Relaxed crystal structures

CsY4SnS4 (R-3m), relaxed in r2SCAN:
{"group": "R-3m", "cell": {"a": 4.038, "c": 55.07}, "sites": [["Cs", "3a", 0, 0, 0], ["Sn", "3b", 0, 0, 0.5], ["S", "6c", 0, 0, 0.2868], ["Y", "6c", 0, 0, 0.4061], ["S", "6c", 0, 0, 0.1019], ["Y", "6c", 0, 0, 0.202]]}

CsY4SnSe4 (R-3m), relaxed in r2SCAN:
{"group": "R-3m", "cell": {"a": 4.22, "c": 55.882}, "sites": [["Cs", "3a", 0, 0, 0], ["Sn", "3b", 0, 0, 0.5], ["Se", "6c", 0, 0, 0.2863], ["Y", "6c", 0, 0, 0.4076], ["Se", "6c", 0, 0, 0.1038], ["Y", "6c", 0, 0, 0.1977]]}

Cs3Y15Sn4Se14 (P-1), relaxed in r2SCAN:
{"group": "P-1", "cell": {"a": 7.288, "b": 7.29, "c": 22.126, "alpha": 90.01, "beta": 89.96, "gamma": 119.98}, "sites": [["Cs", "1a", 0, 0, 0], ["Cs", "2i", 0.3332, 0.6662, -0.0001], ["Se", "2i", 0.3315, -0.0022, 0.1189], ["Se", "2i", 0.6665, 0.6688, 0.119], ["Se", "2i", 0.0019, 0.3332, 0.1191], ["Y", "2i", 0.6665, 0.0022, 0.1879], ["Y", "2i", -0.0026, 0.6639, 0.1885], ["Y", "2i", 0.3356, 0.3327, 0.1885], ["Se", "2i", -0.0004, -0.0003, 0.2669], ["Se", "2i", 0.3334, 0.667, 0.2669], ["Sn", "2i", 0.6663, 0.3323, 0.2686], ["Y", "2i", 0.3259, -0.004, 0.3456], ["Y", "2i", 0.6661, 0.6668, 0.3461], ["Y", "2i", 0.0062, 0.3364, 0.3462], ["Sn", "2i", 0.6656, 0.0011, 0.4227], ["Se", "2i", -0.0005, 0.6665, 0.4227], ["Se", "2i", 0.3341, 0.3328, 0.4226], ["Y", "1b", 0, 0, 0.5], ["Y", "2i", 0.3296, 0.6596, 0.4993]]}

K3Y15Sn4Se14 (P-1), relaxed in r2SCAN:
{"group": "P-1", "cell": {"a": 7.266, "b": 7.269, "c": 21.377, "alpha": 90.01, "beta": 89.96, "gamma": 119.99}, "sites": [["K", "1a", 0, 0, 0], ["K", "2i", 0.3332, 0.6663, -0.0003], ["Se", "2i", 0.3315, -0.0021, 0.1043], ["Se", "2i", 0.6665, 0.6688, 0.1044], ["Se", "2i", 0.0018, 0.3333, 0.1045], ["Y", "2i", 0.6665, 0.0023, 0.1763], ["Y", "2i", -0.0026, 0.6639, 0.177], ["Y", "2i", 0.3357, 0.3327, 0.1769], ["Se", "2i", -0.0006, -0.0004, 0.2581], ["Se", "2i", 0.3336, 0.6671, 0.2581], ["Sn", "2i", 0.6663, 0.3323, 0.2599], ["Y", "2i", 0.3255, -0.0043, 0.3398], ["Y", "2i", 0.666, 0.6667, 0.3403], ["Y", "2i", 0.0066, 0.3366, 0.3404], ["Sn", "2i", 0.6656, 0.0012, 0.4197], ["Se", "2i", -0.0006, 0.6664, 0.4198], ["Se", "2i", 0.3342, 0.3325, 0.4197], ["Y", "1b", 0, 0, 0.5], ["Y", "2i", 0.3295, 0.6593, 0.4993]]}

Rb3Y18Sn4Se17 (C2/m), relaxed in r2SCAN:
{"group": "C2/m", "cell": {"a": 7.251, "b": 12.557, "c": 25.149, "beta": 95.55}, "sites": [["Rb", "2a", 0, 0, 0], ["Rb", "4g", 0, 0.3331, 0], ["Se", "4i", 0.3674, 0, 0.0966], ["Se", "8j", 0.3647, 0.3323, 0.0968], ["Y", "4i", 0.7215, 0, 0.1581], ["Y", "8j", 0.7182, 0.3347, 0.1589], ["Sn", "4i", 0.075, 0, 0.2298], ["Se", "8j", 0.0767, 0.3339, 0.2281], ["Y", "4i", 0.4324, 0, 0.2983], ["Y", "8j", 0.4336, 0.3286, 0.2983], ["Sn", "4i", 0.7907, 0, 0.3656], ["Se", "8j", 0.7885, 0.3339, 0.3667], ["Y", "4i", 0.148, 0, 0.4338], ["Y", "8j", 0.1433, 0.3323, 0.4328], ["Se", "2d", 0, 0.5, 0.5], ["Se", "4h", 0, 0.1671, 0.5]]}

Rb3Y18Sn4Se17 (C2/m), relaxed in PBEsol:
{"group": "C2/m", "cell": {"a": 7.147, "b": 12.381, "c": 24.832, "beta": 95.52}, "sites": [["Rb", "2a", 0, 0, 0], ["Rb", "4g", 0, 0.3332, 0], ["Se", "4i", 0.3652, 0, 0.0962], ["Se", "8j", 0.3651, 0.3327, 0.0964], ["Y", "4i", 0.7185, 0, 0.1581], ["Y", "8j", 0.7194, 0.3334, 0.1594], ["Sn", "4i", 0.073, 0, 0.2301], ["Se", "8j", 0.0775, 0.3347, 0.2283], ["Y", "4i", 0.4319, 0, 0.2982], ["Y", "8j", 0.4334, 0.3256, 0.2983], ["Sn", "4i", 0.792, 0, 0.3656], ["Se", "8j", 0.7877, 0.3346, 0.3668], ["Y", "4i", 0.1505, 0, 0.4345], ["Y", "8j", 0.1423, 0.3311, 0.4333], ["Se", "2d", 0, 0.5, 0.5], ["Se", "4h", 0, 0.1663, 0.5]]}

Rb3Y18Sn4Se17 (P1), relaxed in r2SCAN:
{"group": "P1", "cell": {"a": 7.243, "b": 7.246, "c": 25.143, "alpha": 87.26, "beta": 95.47, "gamma": 119.97}, "sites": [["Rb", "1a", 0, 0, 0], ["Rb", "1a", 0.3332, 0.6665, 0], ["Rb", "1a", 0.6667, 0.3335, 0.0001], ["Se", "1a", 0.3636, -0.0018, 0.0961], ["Se", "1a", 0.6985, 0.6686, 0.0962], ["Se", "1a", 0.0336, 0.3333, 0.0962], ["Y", "1a", 0.7194, 0.0021, 0.1579], ["Y", "1a", 0.0508, 0.6645, 0.1584], ["Y", "1a", 0.3883, 0.3329, 0.1584], ["Se", "1a", 0.075, -0.0002, 0.2277], ["Se", "1a", 0.4094, 0.6673, 0.2278], ["Sn", "1a", 0.7428, 0.3324, 0.2293], ["Y", "1a", 0.4241, -0.0038, 0.2975], ["Y", "1a", 0.7651, 0.667, 0.2981], ["Y", "1a", 0.1064, 0.3369, 0.2982], ["Sn", "1a", 0.7874, 0.0014, 0.3661], ["Se", "1a", 0.121, 0.6666, 0.3661], ["Se", "1a", 0.4558, 0.3323, 0.3661], ["Y", "1a", 0.1444, 0.0002, 0.4345], ["Y", "1a", 0.4728, 0.6593, 0.4337], ["Y", "1a", 0.8141, 0.3406, 0.4351], ["Sn", "1a", 0.5017, -0.0011, 0.5036], ["Se", "1a", 0.833, 0.6674, 0.5037], ["Se", "1a", 0.1677, 0.3335, 0.5037], ["Y", "1a", 0.8645, 0.0042, 0.5727], ["Y", "1a", 0.1836, 0.6637, 0.5721], ["Y", "1a", 0.5234, 0.3325, 0.5721], ["Se", "1a", 0.2145, 0, 0.6414], ["Sn", "1a", 0.5467, 0.6676, 0.6405], ["Se", "1a", 0.8797, 0.3327, 0.6413], ["Y", "1a", 0.57, 0.0031, 0.7092], ["Y", "1a", 0.9057, 0.6661, 0.7085], ["Y", "1a", 0.2341, 0.3309, 0.7086], ["Se", "1a", 0.9252, -0.0006, 0.7752], ["Se", "1a", 0.2584, 0.6666, 0.7753], ["Se", "1a", 0.5917, 0.3339, 0.7753], ["Y", "1a", 0.2809, 0.0001, 0.8414], ["Y", "1a", 0.6134, 0.6665, 0.8412], ["Y", "1a", 0.9472, 0.3336, 0.8413], ["Se", "1a", 0.6346, 0, 0.9031], ["Se", "1a", 0.9675, 0.6666, 0.9031], ["Se", "1a", 0.3011, 0.3333, 0.9031]]}

Rb3Y18Sn4Se17 (Cm), relaxed in r2SCAN:
{"group": "Cm", "cell": {"a": 7.24, "b": 12.549, "c": 25.142, "beta": 89.98}, "sites": [["Rb", "2a", 0, 0, 0], ["Rb", "4b", 0.0008, 0.3336, -0.0003], ["Se", "2a", 0.3356, 0, 0.0953], ["Se", "4b", 0.3329, 0.3323, 0.0954], ["Y", "2a", 0.669, 0, 0.1568], ["Y", "4b", 0.6656, 0.3345, 0.1576], ["Sn", "2a", -0.0015, 0, 0.2281], ["Se", "4b", 0.0011, 0.334, 0.2263], ["Y", "2a", 0.3333, 0, 0.2962], ["Y", "4b", 0.3342, 0.3283, 0.2963], ["Sn", "2a", 0.6693, 0, 0.3634], ["Se", "4b", 0.6661, 0.3339, 0.3645], ["Y", "2a", 0.0045, 0, 0.4317], ["Y", "4b", -0.0019, 0.3326, 0.4306], ["Se", "2a", 0.3338, 0, 0.4972], ["Se", "4b", 0.3339, 0.3328, 0.4972], ["Y", "2a", 0.6632, 0, 0.5627], ["Y", "4b", 0.6696, 0.3325, 0.5638], ["Sn", "2a", -0.0015, 0, 0.6309], ["Se", "4b", 0.0015, 0.3339, 0.63], ["Y", "2a", 0.3345, 0, 0.6981], ["Y", "4b", 0.3333, 0.3284, 0.6979], ["Sn", "2a", 0.6691, 0, 0.7663], ["Se", "4b", 0.6666, 0.334, 0.7681], ["Y", "2a", -0.0016, 0, 0.8379], ["Y", "4b", 0.002, 0.3347, 0.8371], ["Se", "2a", 0.332, 0, 0.8997], ["Se", "4b", 0.3346, 0.3324, 0.8995]]}
